Relaxed point defects in AgP15 (P-1)

Each is one defect in a periodic cell, named by the atoms that it adds and removes. Nearby atoms may have rearranged, and its site needn't be the most stable one. Unless it was free, the lattice is the bulk crystal's, which may come from another functional.

C in place of one P atom (Ag4CP59, charge -1), loosely relaxed in r2SCAN+rVV10:
64
Lattice="4.4186 8.6875 -0.0237 -1.6362 -2.6123 10.7574 9.5523 -8.5548 -0.1244" pbc="T T T"
P 8.419 -1.573 0.695
P 5.88 7.047 0.761
P 9.706 1.43 0.933
P 6.775 -4.427 0.974
P 2.753 1.337 1
P 4.237 4.182 1.036
P 6.57 -2.35 1.604
P 0.925 0.316 1.63
P 7.907 0.374 1.587
P 3.999 6.28 1.597
P 2.376 3.325 1.889
P 9.367 3.406 1.873
P 10.081 -2.384 2.059
P 8.431 -5.239 2.247
P 3.086 -2.446 2.207
P 11.348 0.555 2.186
P 4.36 0.483 2.32
P 5.847 3.399 2.379
P 9.014 -3.574 3.561
P 10.344 -0.806 3.572
P 7.319 -6.521 3.665
P 7.202 -2.284 3.742
P 3.308 -0.849 3.699
P 8.171 -0.168 3.734
P 6.377 5.096 3.671
P 4.564 6.388 3.747
P 1.135 -0.182 3.801
P 4.7 2.113 3.766
P 5.34 -5.671 3.987
P 2.685 2.934 3.991
Ag 9.196 -7.37 5.308
Ag 6.668 1.132 5.343
Ag 3.138 4.972 5.351
Ag 6.051 -3.802 5.507
P 9.351 -5.293 6.655
P 7.122 3.191 6.694
P 6.032 -7.566 6.819
P 11.202 -2.336 6.834
P 9.05 -1.71 6.781
P 7.816 -8.881 6.861
P 4.274 -2.39 6.934
P 5.108 4.006 6.897
P 2.097 -1.719 6.988
P 5.234 -0.268 6.954
P 3.424 1.035 6.995
C 7.692 -4.649 7.053
P 6.538 -5.714 8.012
P 7.843 -3.106 8.032
P 9.212 -0.026 8.232
P 0.993 -3.03 8.348
P 3.936 2.742 8.282
P 2.257 -0.095 8.462
P 9.857 -5.744 8.738
P 2.999 -5.866 8.828
P 8.263 -8.702 9.037
P 11.302 -2.779 9.017
P 4.419 -2.845 9.119
P 5.767 -0.133 9.106
P 7.968 -6.597 9.544
P 9.423 -3.744 9.581
P 5.543 1.971 9.638
P 2.582 -3.876 9.699
P 10.767 -0.785 9.762
P 3.86 -0.875 9.921

C in place of one P atom (Ag4CP59, charge +1), loosely relaxed in r2SCAN+rVV10:
64
Lattice="4.4186 8.6875 -0.0237 -1.6362 -2.6123 10.7574 9.5523 -8.5548 -0.1244" pbc="T T T"
P 8.518 -1.631 0.691
P 1.477 -1.611 0.827
P 6.946 -4.48 0.895
P 9.821 1.324 0.868
P 2.778 1.35 1.022
P 4.259 4.21 1.056
P 6.615 -2.391 1.455
P 7.957 0.348 1.468
P 0.937 0.353 1.65
P 9.43 3.366 1.619
P 4.006 6.305 1.611
P 2.394 3.346 1.885
P 10.103 -2.407 2.189
P 8.474 -5.253 2.343
P 3.088 -2.409 2.279
P 11.369 0.53 2.288
P 4.375 0.501 2.363
P 5.864 3.435 2.414
P 8.92 -3.539 3.645
P 7.097 -2.247 3.626
P 10.263 -0.775 3.648
P 8.092 -0.127 3.648
P 7.24 -6.481 3.709
P 6.35 5.137 3.72
P 5.246 -5.596 3.773
P 3.292 -0.794 3.755
P 1.11 -0.131 3.832
P 4.704 2.149 3.789
P 4.534 6.429 3.77
P 2.678 2.95 3.997
Ag 5.591 -3.599 5.222
Ag 6.678 1.158 5.317
Ag 3.11 4.996 5.343
Ag 9.276 -7.363 5.468
P 7.108 3.205 6.69
P 7.669 -4.698 6.788
P 11.208 -2.289 6.823
P 7.756 -8.894 6.861
P 5.936 -7.6 6.902
C 9.094 -5.769 6.927
P 4.26 -2.316 6.943
P 9.038 -1.657 6.852
P 5.095 4.036 6.895
P 2.084 -1.684 6.977
P 5.234 -0.207 6.957
P 3.414 1.08 6.999
P 6.441 -5.911 8.202
P 7.994 -3.016 8.204
P 1.007 -3.007 8.346
P 3.932 2.781 8.291
P 9.215 -0.057 8.354
P 9.938 -5.833 8.466
P 2.264 -0.073 8.461
P 2.985 -5.841 8.824
P 8.323 -8.804 9.007
P 11.403 -2.803 8.975
P 4.426 -2.818 9.114
P 5.763 -0.094 9.116
P 8.146 -6.704 9.52
P 9.578 -3.865 9.505
P 2.59 -3.849 9.699
P 5.531 2.009 9.654
P 10.832 -0.841 9.809
P 3.866 -0.854 9.928

C in place of one P atom (Ag4CP59, atomic moments summing to 0.5 μB), loosely relaxed in r2SCAN+rVV10:
64
Lattice="4.4186 8.6875 -0.0237 -1.6362 -2.6123 10.7574 9.5523 -8.5548 -0.1244" pbc="T T T"
P 8.445 -1.579 0.707
P 5.891 7.029 0.754
P 9.733 1.407 0.927
P 6.809 -4.436 0.954
P 2.757 1.329 1.005
P 4.24 4.164 1.034
P 6.582 -2.356 1.577
P 0.927 0.301 1.612
P 7.917 0.372 1.572
P 4.004 6.263 1.579
P 9.386 3.398 1.837
P 2.377 3.317 1.889
P 10.096 -2.385 2.099
P 8.451 -5.237 2.248
P 3.093 -2.462 2.209
P 11.359 0.544 2.203
P 4.358 0.474 2.333
P 5.849 3.381 2.381
P 8.992 -3.568 3.576
P 10.329 -0.792 3.598
P 7.316 -6.507 3.656
P 7.178 -2.277 3.726
P 3.313 -0.869 3.706
P 8.154 -0.156 3.726
P 6.383 5.076 3.67
P 4.567 6.364 3.729
P 1.136 -0.222 3.774
P 4.701 2.105 3.776
P 5.339 -5.651 3.959
P 2.687 2.934 3.997
Ag 9.211 -7.455 5.24
Ag 6.669 1.137 5.35
Ag 3.125 4.984 5.352
Ag 6 -3.765 5.493
P 9.251 -5.416 6.675
P 7.112 3.198 6.7
P 5.991 -7.546 6.834
P 11.251 -2.261 6.836
P 9.076 -1.672 6.758
P 7.796 -8.833 6.903
P 4.273 -2.378 6.947
P 5.1 4.017 6.9
C 7.66 -4.657 7.039
P 2.097 -1.716 6.982
P 5.241 -0.26 6.965
P 3.43 1.04 6.995
P 6.518 -5.707 8.02
P 7.883 -3.105 7.983
P 0.991 -3.018 8.35
P 9.192 -0.021 8.255
P 3.933 2.749 8.283
P 2.257 -0.092 8.453
P 2.985 -5.854 8.834
P 9.878 -5.76 8.775
P 11.343 -2.745 9.017
P 8.261 -8.692 9.074
P 4.41 -2.831 9.131
P 5.757 -0.123 9.124
P 9.466 -3.732 9.533
P 7.979 -6.586 9.559
P 2.575 -3.865 9.708
P 5.532 1.981 9.65
P 10.754 -0.772 9.785
P 3.848 -0.864 9.93
